Relaxed structures from a DFT study of interstitial H near the interface of nitrided SiO2 on 4H-SiC(11-20)

They can include metastable forms and reference structures, such as a clean host or a free molecule. Learned potentials proposed many of the starting structures, and made any amorphous part.

A periodic cell (C136H9N24O120Si214, net moment 1 μB), relaxed in HSE06:
503
Lattice="10.6618 10.0772 0 -10.6618 10.0772 0 0.2082 1.0451 27.3764" pbc="T T T"
Si -8.019 10.237 0.623
Si 2.629 10.248 0.619
C -7.907 12.202 0.582
C 2.72 12.208 0.583
Si 0.967 2.88 0.651
Si -0.707 5.386 0.694
Si -4.473 7.827 0.735
Si 6.201 7.816 0.731
C -4.383 9.707 0.741
C 6.302 9.691 0.72
Si -2.678 10.511 0.735
Si 8.012 10.483 0.743
Si 0.947 12.959 0.66
Si -0.698 15.477 0.692
Si 4.608 5.285 0.789
Si 0.937 7.844 0.786
Si 6.261 12.929 0.803
N -4.404 14.753 0.84
Si 4.59 15.359 0.801
Si 0.941 17.922 0.792
N -4.452 4.602 0.917
N 0.88 4.641 0.865
N -6.037 7.032 0.931
N 4.629 7.038 0.928
N -0.647 7.135 0.916
N -9.652 9.606 0.873
N 1.002 9.606 0.87
N 7.845 12.229 0.931
N -2.8 12.271 0.886
N 0.877 14.721 0.867
N -0.645 17.22 0.919
H -4.895 12.447 1.502
C 0.045 2.128 2.141
C -1.726 4.667 2.133
C 3.617 9.658 2.141
C 0.036 12.209 2.15
C -1.724 14.75 2.124
Si 0.076 0.239 2.186
Si -1.75 2.777 2.187
C 3.596 4.633 2.226
Si -3.497 5.283 2.211
Si 1.826 5.271 2.211
C -3.457 7.171 2.165
C 1.879 7.151 2.23
C 7.211 7.176 2.171
Si -7.022 7.735 2.23
Si -1.685 7.804 2.187
Si 3.649 7.752 2.221
C -7.06 9.629 2.155
C -1.713 9.714 2.158
C 8.964 9.703 2.168
Si 0.067 10.32 2.183
Si 5.374 10.34 2.215
Si -7.1 12.811 2.235
Si 3.579 12.819 2.218
Si -1.763 12.859 2.179
C 3.58 14.714 2.237
Si 1.816 15.345 2.219
Si -3.492 15.363 2.196
C 1.872 17.221 2.236
Si -1.679 17.879 2.197
Si -5.31 10.294 2.261
C 5.342 12.221 2.262
C -5.396 12.141 2.397
Si 0.907 2.75 3.737
Si -0.84 5.284 3.73
Si 6.3 7.799 3.741
C 0.933 9.685 3.747
C 6.285 9.691 3.739
Si -7.953 10.287 3.728
Si -2.6 10.319 3.742
Si 2.715 10.293 3.719
Si 8.067 10.325 3.742
C -2.607 12.222 3.749
C 2.689 12.192 3.739
Si 0.914 12.826 3.732
C -4.38 14.73 3.748
Si -0.841 15.359 3.73
C 0.936 4.644 3.753
C -4.376 4.658 3.769
Si 4.496 5.271 3.767
C -6.143 7.164 3.783
C -0.833 7.186 3.754
C 4.52 7.172 3.776
Si -4.361 7.782 3.752
Si 0.957 7.792 3.76
C -9.731 9.681 3.754
C -4.374 9.663 3.763
C -7.992 12.189 3.751
C 8.063 12.227 3.759
Si -4.395 12.836 3.789
Si 6.271 12.842 3.773
C 0.932 14.718 3.758
Si 4.494 15.345 3.775
C -0.831 17.258 3.76
Si 0.955 17.866 3.766
Si 0.054 0.237 5.292
C 0.041 2.13 5.285
Si -1.727 2.759 5.297
C -1.721 4.648 5.277
C 3.604 4.636 5.293
Si -3.496 5.277 5.299
Si 1.827 5.271 5.288
C -3.482 7.166 5.289
C 1.842 7.168 5.291
C 7.175 7.173 5.28
Si -7.042 7.792 5.301
Si -1.712 7.797 5.291
Si 3.62 7.794 5.295
C -7.051 9.681 5.276
C -1.719 9.686 5.282
C 3.612 9.683 5.269
C 8.941 9.686 5.284
Si -5.27 10.31 5.291
Si 0.056 10.313 5.288
Si 5.391 10.314 5.278
C -5.284 12.206 5.314
C 0.045 12.207 5.281
C 5.378 12.209 5.295
Si -7.066 12.822 5.286
Si -1.727 12.834 5.289
Si 3.597 12.824 5.282
C -1.726 14.724 5.272
C 3.602 14.712 5.298
Si 1.826 15.347 5.291
Si -3.5 15.357 5.285
C 1.842 17.244 5.295
Si -1.714 17.874 5.292
Si 0.937 2.754 6.821
C -4.389 4.645 6.831
C 0.941 4.642 6.824
Si -0.831 5.278 6.817
Si 4.496 5.273 6.825
C -6.156 7.169 6.834
C -0.823 7.171 6.823
C 4.504 7.17 6.83
Si -4.381 7.794 6.819
Si 0.951 7.794 6.822
Si 6.279 7.795 6.814
C -9.718 9.683 6.831
C -4.385 9.681 6.824
C 0.946 9.683 6.829
C 6.275 9.684 6.815
Si -7.943 10.314 6.82
Si -2.61 10.316 6.821
Si 2.72 10.313 6.816
Si 8.051 10.318 6.821
C -7.95 12.207 6.828
C -2.617 12.211 6.828
C 2.713 12.206 6.824
C 8.043 12.212 6.832
Si -4.395 12.834 6.834
Si 0.937 12.83 6.819
Si 6.267 12.835 6.827
C -4.389 14.724 6.823
C 0.939 14.719 6.825
Si 4.496 15.35 6.829
Si -0.834 15.354 6.815
C -0.825 17.248 6.822
Si 0.95 17.871 6.824
C -3.488 7.171 8.348
C 7.172 7.172 8.344
Si 5.385 10.317 8.348
C 0.049 2.13 8.358
Si -1.727 2.755 8.367
C -1.723 4.644 8.355
C 3.606 4.645 8.359
Si -3.497 5.278 8.359
Si 1.831 5.275 8.356
C 1.842 7.17 8.351
Si -7.046 7.796 8.365
Si -1.714 7.794 8.353
Si 3.615 7.795 8.363
C -7.053 9.686 8.36
C -1.718 9.684 8.357
C 3.609 9.685 8.357
C 8.943 9.684 8.357
Si -5.276 10.317 8.353
Si 0.057 10.314 8.37
C -5.284 12.211 8.361
C 0.049 12.207 8.357
C 5.377 12.21 8.355
Si -7.059 12.833 8.366
Si -1.726 12.832 8.364
Si 3.602 12.833 8.364
C -1.724 14.721 8.353
C 3.605 14.721 8.361
Si -3.498 15.357 8.354
Si 1.829 15.352 8.357
C 1.841 17.247 8.352
Si -1.715 17.872 8.353
Si 0.056 20.392 8.371
Si 0.931 2.751 9.898
C -4.389 4.649 9.893
C 0.939 4.64 9.89
Si -0.837 5.272 9.893
Si 4.499 5.279 9.889
C -6.149 7.175 9.9
C -0.819 7.167 9.882
C 4.513 7.175 9.898
Si -4.373 7.798 9.88
Si 0.958 7.792 9.884
Si 6.288 7.798 9.877
C -9.715 9.682 9.919
C -4.382 9.686 9.879
C 0.948 9.681 9.918
C 6.279 9.686 9.875
Si -7.939 10.314 9.905
Si -2.606 10.316 9.894
Si 2.723 10.313 9.903
Si 8.055 10.316 9.894
C -7.952 12.209 9.91
C -2.62 12.21 9.903
C 2.71 12.209 9.908
C 8.041 12.21 9.905
Si -4.396 12.838 9.888
Si 0.931 12.828 9.897
Si 6.265 12.837 9.885
C -4.389 14.726 9.89
C 0.937 14.717 9.89
Si -0.838 15.349 9.891
Si 4.499 15.355 9.891
C -0.82 17.244 9.881
Si 0.957 17.869 9.884
C 0.04 2.126 11.431
C -1.738 4.638 11.436
C 3.62 4.655 11.424
Si -3.51 5.284 11.428
Si 1.834 5.265 11.418
C -3.48 7.179 11.405
C 1.854 7.172 11.403
C 7.181 7.18 11.403
Si -7.028 7.796 11.441
Si -1.694 7.797 11.414
Si 3.634 7.796 11.44
C -7.049 9.694 11.447
C -1.72 9.689 11.432
C 3.613 9.694 11.446
C 8.942 9.689 11.432
Si -5.262 10.322 11.407
Si 5.399 10.321 11.404
C -5.281 12.223 11.416
C 0.04 12.203 11.43
C 5.38 12.222 11.413
Si -7.07 12.84 11.449
Si 3.592 12.839 11.448
C -1.738 14.715 11.434
C 3.619 14.731 11.425
Si 1.834 15.342 11.417
Si -3.51 15.361 11.426
C 1.854 17.249 11.402
Si -1.695 17.874 11.413
Si -1.743 2.743 11.453
Si 0.057 10.306 11.468
Si -1.743 12.821 11.452
Si 0.056 20.383 11.469
Si -0.816 5.282 12.943
C -0.767 7.168 12.939
C -4.365 9.691 12.943
C 6.297 9.691 12.941
Si -0.817 15.359 12.941
C -0.767 17.246 12.938
Si 0.889 2.718 12.995
C 0.931 4.622 12.96
Si 4.481 5.288 12.982
C -6.103 7.17 13.003
C 4.559 7.17 13.003
Si -4.338 7.795 12.959
Si 1 7.787 12.955
Si 6.324 7.795 12.958
Si -7.954 10.336 12.991
Si -2.588 10.297 12.998
Si 2.707 10.336 12.99
Si 8.074 10.297 12.998
C -7.997 12.22 13.027
C -2.643 12.202 13.027
C 2.664 12.22 13.027
C 8.018 12.202 13.027
Si -4.412 12.846 12.967
Si 0.889 12.795 12.995
Si 6.25 12.846 12.965
C -4.395 14.736 13.002
C 0.93 14.699 12.959
C 6.266 14.736 13.003
Si 4.481 15.365 12.982
Si 1 17.864 12.955
C 0.953 9.676 13.068
C 0.953 19.753 13.068
N 2.02 7.104 14.216
N -5.442 12.218 14.239
N 5.22 12.217 14.236
N 2.019 17.18 14.214
N -0.09 2.002 14.304
N 3.49 4.625 14.291
N -3.33 7.136 14.252
N -1.647 9.576 14.331
N 9.015 9.576 14.331
N -0.089 12.079 14.304
N 3.49 14.701 14.291
N -3.33 17.214 14.251
Si -3.416 5.381 14.446
Si 1.883 5.371 14.388
Si -1.721 7.815 14.412
Si -5.314 10.457 14.357
Si 5.347 10.457 14.355
Si 1.883 15.448 14.386
Si -3.416 15.459 14.445
Si -1.72 17.892 14.412
Si -1.668 2.766 14.518
C -1.661 4.669 14.53
Si -7.072 7.821 14.462
Si 3.591 7.822 14.463
C -7.01 9.687 14.465
C 3.651 9.687 14.464
Si -1.668 12.843 14.517
Si -7.02 12.952 14.453
Si 3.643 12.951 14.453
C -1.661 14.746 14.527
Si -0.063 10.33 14.552
Si -0.062 20.408 14.552
H -7.519 10.041 15.37
H 3.143 10.043 15.369
O -4.321 10.122 15.577
O 6.338 10.122 15.574
O 0.919 5.161 15.704
O -1.015 7.113 15.722
O 0.919 15.237 15.702
O -1.015 17.189 15.721
O -4.197 4.944 15.791
H -2.244 12.352 15.786
H 8.418 12.351 15.787
O -4.196 15.021 15.791
Si -0.678 5.507 15.896
O -6.496 7.327 15.896
O 4.17 7.332 15.898
Si -0.678 15.583 15.892
O -7.515 12.608 15.983
O 3.153 12.606 15.984
O 0.436 9.914 16.076
O 0.441 19.994 16.075
O 4.157 4.686 17.105
O 4.158 14.763 17.106
Si -4.284 10.019 17.157
Si 6.385 10.024 17.154
Si -4.925 15.133 17.207
Si 5.737 15.136 17.208
O -1.11 5.078 17.395
Si -6.037 7.599 17.416
Si 4.63 7.6 17.419
Si -7.326 13.407 17.398
Si 3.34 13.405 17.399
O -1.11 15.149 17.389
O -5.545 9.124 17.608
O 5.132 9.122 17.615
O -2.915 9.335 17.602
O 7.763 9.353 17.588
O -4.833 6.572 17.748
O 5.831 6.569 17.749
Si 0.528 9.979 17.71
Si 0.537 20.062 17.708
O -4.261 11.492 17.767
O 6.402 11.497 17.762
O 0.419 1.453 18.129
O 1.909 3.586 18.078
O 0.415 11.525 18.129
O 1.909 13.658 18.074
O -4.257 14.081 18.225
O 6.407 14.086 18.227
O -8.713 9.427 18.265
O 1.938 9.417 18.266
O 3.426 7.338 18.459
O -6.442 12.592 18.491
O 4.224 12.595 18.496
O 3.42 17.413 18.457
O -0.602 9.172 18.558
O -0.59 19.251 18.555
Si -4.836 12.653 18.698
Si 5.83 12.656 18.698
Si 0.951 2.678 19.014
Si -0.788 5.035 18.975
Si -2.149 9.297 19.014
Si 8.523 9.303 19.003
Si 0.951 12.752 19.009
Si -0.785 15.109 18.967
O 0.437 6.042 19.323
Si -7.92 8.505 19.338
Si 2.738 8.502 19.34
O 0.438 16.12 19.312
O -0.347 3.546 19.419
O -0.344 13.623 19.417
O -2.768 8.038 19.809
O -2.762 18.115 19.784
O -2.044 5.507 19.889
O -2.41 10.603 19.946
O 8.261 10.603 19.942
O -2.043 15.582 19.879
O -6.721 9.304 20.064
O 3.931 9.31 20.063
O -4.363 12.424 20.207
O 6.311 12.427 20.205
O -8.863 12.274 20.297
O 1.801 12.27 20.291
O 1.787 7.898 20.503
O 1.785 17.981 20.497
Si 0.66 6.781 20.748
Si -2.227 16.948 20.746
Si 0.66 16.86 20.737
Si -2.228 6.868 20.767
Si -3.467 11.305 20.957
Si 7.201 11.303 20.954
O -0.761 7.396 21.234
O -0.762 17.472 21.224
O 6.134 10.173 21.438
Si -6.108 9.788 21.472
Si 4.554 9.794 21.466
O -4.529 10.176 21.453
O -6.932 11.119 21.825
O 3.735 11.128 21.823
Si -8.315 11.929 21.761
Si 2.347 11.929 21.756
O 1.032 5.712 21.909
O 1.034 15.789 21.897
O -3.197 6.625 22.026
O -3.206 16.71 21.998
O -2.619 12.075 22.106
O 8.045 12.059 22.114
O -6.352 8.6 22.538
O 4.313 8.611 22.539
O -9.485 11.068 22.488
O 1.178 11.065 22.481
O -7.991 13.247 22.648
O 2.662 13.249 22.642
O -0.984 4.125 22.658
O -0.986 14.218 22.674
O 6.998 14.308 22.943
Si -2.343 3.289 23.04
Si -2.344 13.373 23.041
O -3.66 14.324 22.956
Si 0.18 5.159 23.175
Si 0.188 15.25 23.172
Si -3.824 5.808 23.291
Si -3.815 15.907 23.276
O -5.362 6.315 23.547
O 5.316 6.339 23.554
Si -5.731 7.888 23.842
Si 4.943 7.913 23.844
O -0.478 6.367 23.993
O -0.449 16.476 23.983
O -4.276 8.52 24.074
O 6.395 8.558 24.071
Si -9.64 10.861 24.083
Si 1.02 10.858 24.076
Si 2.327 3.4 24.211
O 1.207 4.544 24.247
Si 2.321 13.479 24.205
O 1.213 14.634 24.245
O -0.529 10.731 24.443
O 10.133 10.751 24.45
O -8.768 9.599 24.545
O 1.903 9.605 24.538
O -2.097 12.858 24.563
O 8.57 12.876 24.568
O -2.945 16.116 24.636
O -2.971 5.993 24.665
O -9.003 12.146 24.831
O 1.639 12.152 24.823
O -3.111 10.516 24.99
O 7.557 10.544 25.03
Si -1.566 6.662 25.128
O -6.672 8.228 25.127
O 4.003 8.247 25.131
O -1.785 8.259 25.069
O -7.062 13.835 25.118
O 3.597 13.826 25.112
Si -1.54 16.779 25.111
O -1.767 18.373 25.059
Si -3.239 8.934 25.209
Si 7.433 8.957 25.212
Si -1.784 11.403 25.186
Si 8.889 11.431 25.205
Si -7.82 9.177 25.781
Si 2.845 9.187 25.779
O -1.125 6.129 26.592
O -3.764 8.429 26.642
O 6.912 8.42 26.635
O -7.27 10.485 26.633
O 3.385 10.5 26.629
Si -6.577 14.079 26.639
Si 4.042 14.071 26.642
O -1.111 16.238 26.58
H 0.444 3.612 26.789
O 1.888 8.381 26.804
O -1.543 11.393 26.775
O 9.16 11.417 26.79
O -5.002 13.61 26.779
H 0.414 13.697 26.8
O 1.886 18.451 26.81
O 4.129 5.628 26.858
O 5.591 13.551 26.852
O 4.114 15.696 26.869
H -4.733 11.108 27.244
H 5.971 11.081 27.206
Si -3.617 14.41 27.279

A periodic cell (C136H9N24O120Si214, charge -1), relaxed in HSE06:
503
Lattice="10.6618 10.0772 0 -10.6618 10.0772 0 0.2082 1.0451 27.3764" pbc="T T T"
Si 2.631 10.242 0.624
Si -8.027 10.258 0.618
C -7.935 12.209 0.584
C 2.72 12.204 0.586
Si 0.958 2.878 0.657
Si -0.717 5.384 0.697
Si -4.461 7.804 0.725
Si 6.196 7.817 0.73
C -4.351 9.669 0.71
C 6.299 9.691 0.719
Si -2.648 10.477 0.742
Si 8.009 10.479 0.745
Si 0.946 12.956 0.663
Si -0.707 15.463 0.698
Si 4.585 5.287 0.786
Si 0.934 7.843 0.792
Si -4.396 12.922 0.791
Si 6.259 12.924 0.807
Si 4.588 15.355 0.803
Si 0.939 17.921 0.792
N -4.454 4.597 0.92
N 0.861 4.642 0.864
N -6.033 7.027 0.925
N 4.628 7.042 0.915
N -0.652 7.133 0.916
N -9.655 9.603 0.871
N 1.003 9.605 0.87
N -2.804 12.225 0.916
N 7.843 12.225 0.93
N -4.453 14.678 0.915
N 0.877 14.717 0.868
N -0.646 17.211 0.918
C 0.032 2.125 2.143
C -1.733 4.664 2.136
C -7.042 9.649 2.136
C 3.617 9.651 2.143
C 0.037 12.203 2.149
C -1.725 14.742 2.128
Si 0.075 0.236 2.187
Si -1.752 2.773 2.189
C 3.554 4.67 2.191
Si -3.5 5.278 2.216
Si 1.81 5.278 2.207
C -3.455 7.163 2.165
C 1.87 7.158 2.233
C 7.208 7.172 2.16
Si -7.014 7.749 2.221
Si 3.653 7.735 2.232
Si -1.682 7.796 2.195
C -1.7 9.697 2.169
C 8.962 9.698 2.167
Si -5.281 10.327 2.203
Si 0.072 10.315 2.188
Si 5.372 10.333 2.219
C -5.299 12.184 2.22
Si -1.763 12.849 2.196
Si 3.578 12.816 2.221
C 3.579 14.712 2.237
Si 1.816 15.345 2.219
Si -3.495 15.361 2.21
C 1.877 17.224 2.233
Si -1.683 17.872 2.194
C 5.341 12.217 2.264
Si -7.049 12.845 2.267
Si 0.913 2.746 3.729
Si -0.84 5.28 3.734
Si -4.363 7.795 3.741
Si 6.288 7.782 3.741
C -4.375 9.681 3.737
C 6.286 9.684 3.74
Si -7.95 10.289 3.716
Si -2.6 10.335 3.742
Si 2.717 10.289 3.722
Si 8.066 10.32 3.742
C -8.009 12.163 3.73
C 2.689 12.19 3.74
Si 0.913 12.825 3.734
Si -0.845 15.354 3.733
C 0.932 4.644 3.758
C -4.38 4.655 3.772
Si 4.489 5.182 3.773
C 4.519 7.149 3.776
C -6.143 7.168 3.777
C -0.833 7.182 3.76
Si 0.955 7.795 3.763
C -9.729 9.671 3.75
C 0.935 9.688 3.752
C -2.615 12.231 3.759
C 8.06 12.224 3.761
Si 6.27 12.839 3.775
Si -4.457 12.865 3.77
H -6.184 13.489 3.781
C 0.932 14.717 3.759
C -4.335 14.763 3.768
Si 4.493 15.347 3.773
C -0.833 17.254 3.759
Si 0.953 17.863 3.763
Si -7.018 12.867 5.205
Si 0.06 0.238 5.286
C 0.044 2.131 5.282
Si -1.723 2.758 5.295
C -1.726 4.648 5.28
C 3.573 4.682 5.345
Si -3.497 5.28 5.297
Si 1.819 5.282 5.298
C -3.486 7.171 5.283
C 1.836 7.178 5.293
C 7.179 7.181 5.287
Si -7.042 7.796 5.295
Si -1.714 7.8 5.29
Si 3.625 7.781 5.287
C -7.047 9.678 5.268
C -1.719 9.687 5.283
C 3.613 9.68 5.272
C 8.945 9.687 5.283
Si -5.264 10.308 5.283
Si 0.055 10.317 5.289
Si 5.391 10.31 5.277
C -5.256 12.175 5.33
C 0.045 12.209 5.285
C 5.378 12.207 5.297
Si -1.734 12.835 5.288
Si 3.597 12.823 5.282
C -1.718 14.726 5.285
C 3.602 14.713 5.298
Si 1.826 15.347 5.291
Si -3.49 15.364 5.295
C 1.843 17.242 5.294
Si -1.713 17.876 5.291
Si 0.955 2.755 6.81
C -4.389 4.646 6.831
C 0.931 4.645 6.83
Si -0.834 5.277 6.819
Si 4.491 5.285 6.836
C -6.156 7.168 6.832
C -0.826 7.173 6.825
C 4.51 7.181 6.838
Si -4.38 7.792 6.817
Si 0.95 7.797 6.821
Si 6.282 7.801 6.815
C -9.711 9.685 6.828
C -4.381 9.671 6.821
C 0.945 9.686 6.832
C 6.278 9.689 6.818
Si -7.935 10.332 6.806
Si -2.609 10.318 6.82
Si 2.721 10.312 6.814
Si 8.054 10.319 6.818
C -7.934 12.218 6.801
C -2.609 12.211 6.837
C 2.714 12.207 6.826
C 8.045 12.213 6.832
Si -4.389 12.831 6.829
Si 0.938 12.831 6.818
Si 6.269 12.835 6.826
C -4.389 14.726 6.83
C 0.943 14.719 6.829
Si -0.829 15.355 6.818
Si 4.496 15.351 6.828
C -0.821 17.25 6.824
Si 0.953 17.875 6.821
C -3.487 7.168 8.349
C 7.176 7.174 8.348
Si -5.274 10.319 8.345
Si 5.387 10.319 8.347
Si -7.059 12.834 8.344
C 0.054 2.132 8.354
Si -1.721 2.756 8.363
C -1.726 4.644 8.359
C 3.607 4.648 8.371
Si -3.497 5.278 8.359
Si 1.832 5.275 8.354
C 1.842 7.172 8.352
Si -7.045 7.8 8.359
Si -1.714 7.795 8.352
Si 3.617 7.799 8.362
C -7.051 9.688 8.354
C -1.716 9.684 8.36
C 3.61 9.689 8.36
C 8.947 9.686 8.357
Si 0.058 10.316 8.37
C -5.281 12.212 8.361
C 0.053 12.208 8.361
C 5.378 12.213 8.357
Si -1.723 12.834 8.365
Si 3.603 12.833 8.363
C -1.722 14.723 8.358
C 3.606 14.722 8.363
Si -3.498 15.357 8.354
Si 1.832 15.354 8.356
C 1.843 17.248 8.352
Si -1.712 17.873 8.351
Si 0.062 20.395 8.364
Si 0.935 2.751 9.891
C -4.389 4.649 9.895
C 0.939 4.641 9.892
Si -0.836 5.272 9.891
Si 4.5 5.279 9.892
C -6.148 7.177 9.898
C -0.818 7.168 9.883
C 4.515 7.177 9.902
Si -4.372 7.799 9.876
Si 0.959 7.792 9.882
Si 6.29 7.799 9.876
C -9.712 9.683 9.917
C -4.381 9.686 9.877
C 0.949 9.683 9.92
C 6.281 9.688 9.876
Si -7.936 10.317 9.896
Si -2.605 10.318 9.892
Si 2.724 10.315 9.902
Si 8.058 10.317 9.89
C -7.948 12.212 9.905
C -2.619 12.211 9.907
C 2.712 12.211 9.911
C 8.043 12.211 9.904
Si -4.397 12.839 9.884
Si 0.933 12.83 9.897
Si 6.267 12.838 9.884
C -4.387 14.728 9.895
C 0.94 14.719 9.892
Si -0.837 15.351 9.891
Si 4.5 15.357 9.889
C -0.817 17.246 9.883
Si 0.959 17.871 9.882
C 0.042 2.127 11.429
Si -1.741 2.744 11.45
C -1.737 4.639 11.437
C 3.62 4.655 11.429
Si -3.509 5.284 11.427
Si 1.835 5.265 11.416
C -3.479 7.18 11.405
C 1.855 7.173 11.404
C 7.183 7.181 11.405
Si -7.027 7.799 11.437
Si -1.693 7.798 11.412
Si 3.635 7.797 11.439
C -7.047 9.695 11.445
C -1.719 9.69 11.433
C 3.615 9.695 11.448
C 8.944 9.69 11.432
Si -5.261 10.323 11.402
Si 5.401 10.322 11.403
C -5.279 12.224 11.416
C 0.042 12.204 11.432
C 5.382 12.223 11.415
Si -7.069 12.84 11.443
Si 3.594 12.841 11.447
C -1.737 14.716 11.437
C 3.62 14.733 11.426
Si 1.835 15.344 11.417
Si -3.509 15.362 11.426
C 1.855 17.25 11.403
Si -1.693 17.875 11.412
Si 0.058 10.307 11.467
Si -1.742 12.822 11.451
Si 0.059 20.385 11.464
Si -0.816 5.282 12.941
C -0.766 7.169 12.94
C -4.364 9.692 12.942
C 6.299 9.692 12.942
Si -0.816 15.36 12.942
C -0.766 17.246 12.94
Si 0.89 2.718 12.992
C 0.931 4.622 12.961
Si 4.482 5.288 12.983
C -6.102 7.171 13.003
C 4.56 7.171 13.005
Si -4.337 7.796 12.957
Si 1.001 7.787 12.954
Si 6.325 7.796 12.958
Si -7.953 10.337 12.987
Si -2.587 10.298 12.996
Si 2.709 10.336 12.989
Si 8.076 10.298 12.995
C -7.996 12.22 13.026
C -2.642 12.203 13.029
C 2.666 12.22 13.027
C 8.02 12.203 13.027
Si -4.412 12.847 12.965
Si 0.89 12.796 12.994
Si 6.251 12.846 12.964
C -4.394 14.737 13.006
C 0.931 14.7 12.961
C 6.267 14.737 13.005
Si 4.482 15.366 12.981
Si 1.002 17.865 12.953
C 0.954 9.676 13.069
C 0.954 19.754 13.067
N 2.02 7.104 14.217
N -5.44 12.218 14.24
N 5.222 12.218 14.239
N 2.02 17.182 14.216
N -0.088 2.002 14.304
N 3.49 4.625 14.296
N -3.33 7.137 14.253
N -1.647 9.577 14.332
N 9.015 9.577 14.331
N -0.088 12.08 14.306
N 3.491 14.702 14.293
N -3.33 17.215 14.253
Si -3.416 5.382 14.445
Si 1.883 5.371 14.387
Si -1.72 7.815 14.411
Si -5.314 10.457 14.354
Si 5.348 10.457 14.354
Si 1.883 15.449 14.386
Si -3.416 15.46 14.446
Si -1.719 17.892 14.411
Si -1.667 2.766 14.516
C -1.661 4.669 14.53
Si -7.071 7.822 14.459
Si 3.591 7.822 14.461
C -7.01 9.687 14.463
C 3.652 9.687 14.465
Si -1.667 12.844 14.517
Si -7.02 12.951 14.45
Si 3.643 12.952 14.451
C -1.66 14.747 14.53
Si -0.062 20.407 14.549
Si -0.062 10.33 14.551
H -7.519 10.043 15.367
H 3.144 10.043 15.37
O -4.324 10.12 15.576
O 6.337 10.12 15.578
O 0.919 5.162 15.705
O -1.016 7.113 15.723
O 0.92 15.24 15.705
O -1.015 17.191 15.723
O -4.195 4.947 15.794
H -2.24 12.353 15.788
H 8.422 12.352 15.787
O -4.195 15.025 15.794
Si -0.678 5.507 15.893
O -6.493 7.328 15.895
O 4.166 7.329 15.899
Si -0.678 15.584 15.893
O -7.513 12.605 15.983
O 3.151 12.606 15.983
O 0.436 9.916 16.078
O 0.437 19.992 16.076
O 4.155 4.684 17.108
O 4.156 14.762 17.108
Si -4.284 10.019 17.155
Si 6.377 10.018 17.157
Si -4.928 15.134 17.208
Si 5.735 15.134 17.208
O -1.111 5.076 17.392
Si -6.038 7.598 17.416
Si 4.622 7.598 17.419
Si -7.326 13.403 17.396
Si 3.337 13.403 17.397
O -1.109 15.153 17.393
O -5.542 9.122 17.611
O 5.119 9.122 17.615
O -2.913 9.337 17.598
O 7.748 9.336 17.599
Si 0.527 9.98 17.71
Si 0.526 20.057 17.708
O -4.837 6.569 17.753
O 5.824 6.569 17.754
O -4.261 11.491 17.765
O 6.401 11.491 17.766
O 0.409 1.448 18.129
O 1.907 3.578 18.076
O 0.412 11.524 18.134
O 1.908 13.655 18.075
O -4.258 14.081 18.226
O 6.404 14.082 18.226
O -8.725 9.421 18.27
O 1.936 9.419 18.27
O 3.417 7.335 18.458
O -6.441 12.59 18.492
O 4.221 12.591 18.492
O 3.416 17.413 18.454
O -0.602 9.169 18.557
O -0.602 19.247 18.556
Si -4.836 12.652 18.698
Si 5.826 12.652 18.698
Si 0.947 2.673 19.012
Si -0.789 5.033 18.971
Si -2.149 9.294 19.011
Si 8.513 9.295 19.011
Si 0.949 12.751 19.013
Si -0.786 15.111 18.972
O 0.435 6.041 19.32
Si -7.926 8.501 19.339
Si 2.734 8.5 19.342
O 0.438 16.119 19.318
O -0.347 3.545 19.416
O -0.345 13.623 19.418
O -2.771 8.033 19.8
O -2.768 18.111 19.803
O -2.046 5.504 19.886
O -2.41 10.598 19.944
O 8.252 10.6 19.943
O -2.042 15.583 19.887
O -6.727 9.302 20.061
O 3.93 9.303 20.065
O -4.359 12.422 20.206
O 6.302 12.423 20.206
O -8.867 12.264 20.292
O 1.8 12.27 20.295
O 1.782 7.896 20.504
O 1.786 17.974 20.502
Si 0.654 6.779 20.747
Si 0.658 16.856 20.746
Si -2.233 6.866 20.763
Si -2.229 16.944 20.765
Si -3.468 11.3 20.957
Si 7.194 11.3 20.956
O -0.766 7.396 21.229
O -0.761 17.475 21.228
O -4.533 10.17 21.443
O 6.129 10.169 21.441
Si -6.112 9.786 21.469
Si 4.55 9.785 21.471
O -6.934 11.119 21.82
O 3.731 11.121 21.823
Si -8.321 11.922 21.759
Si 2.344 11.924 21.761
O 1.022 5.706 21.905
O 1.026 15.782 21.903
O -3.204 6.622 22.018
O -3.196 16.699 22.023
O -2.622 12.061 22.11
O 8.038 12.059 22.111
O -6.355 8.599 22.535
O 4.31 8.6 22.539
O -9.488 11.055 22.482
O 1.175 11.06 22.482
O -8.003 13.242 22.641
O 2.663 13.243 22.645
O -0.991 4.121 22.66
O -0.985 14.196 22.666
O -3.662 14.309 22.949
O 6.993 14.308 22.941
Si -2.35 3.286 23.043
Si -2.346 13.361 23.047
Si 0.175 5.154 23.176
Si 0.178 15.236 23.175
Si -3.827 5.809 23.289
Si -3.82 15.888 23.295
O -5.361 6.324 23.547
O 5.308 6.326 23.55
Si -5.73 7.897 23.845
Si 4.937 7.898 23.848
O -0.482 6.364 23.99
O -0.477 16.449 23.985
O -4.277 8.538 24.068
O 6.39 8.54 24.071
Si -9.647 10.853 24.079
Si 1.016 10.853 24.079
Si 2.324 3.395 24.209
O 1.206 4.541 24.243
Si 2.32 13.474 24.21
O 1.211 14.628 24.244
O -0.534 10.731 24.439
O 10.126 10.744 24.44
O -8.773 9.594 24.54
O 1.9 9.601 24.538
O -2.096 12.854 24.567
O 8.559 12.865 24.567
O -2.971 5.995 24.658
O -2.963 16.076 24.663
O -9.015 12.142 24.821
O 1.638 12.147 24.823
O -3.106 10.517 25.026
O 7.556 10.526 25.017
Si -1.568 6.664 25.127
O -6.673 8.237 25.125
O 3.995 8.24 25.129
O -1.783 8.261 25.05
O -7.062 13.825 25.107
O 3.597 13.823 25.115
Si -1.559 16.748 25.127
O -1.778 18.344 25.053
Si -3.238 8.931 25.213
Si 7.429 8.94 25.212
Si -1.777 11.408 25.204
Si 8.882 11.419 25.203
Si -7.824 9.183 25.783
Si 2.841 9.183 25.785
O -1.139 6.134 26.591
O -3.761 8.385 26.631
O 6.911 8.414 26.636
O -7.279 10.495 26.625
O 3.382 10.498 26.627
Si -6.618 14.068 26.646
Si 4.04 14.067 26.648
O -1.114 16.215 26.586
H 0.414 3.619 26.802
O 4.128 5.62 26.843
O 1.879 8.38 26.805
O -1.5 11.396 26.785
O 9.151 11.407 26.786
O -5.061 13.555 26.83
H 0.42 13.693 26.799
O 1.884 18.451 26.808
O 5.59 13.548 26.853
O 4.113 15.692 26.869
H -4.687 11.068 27.203
H 5.967 11.085 27.208
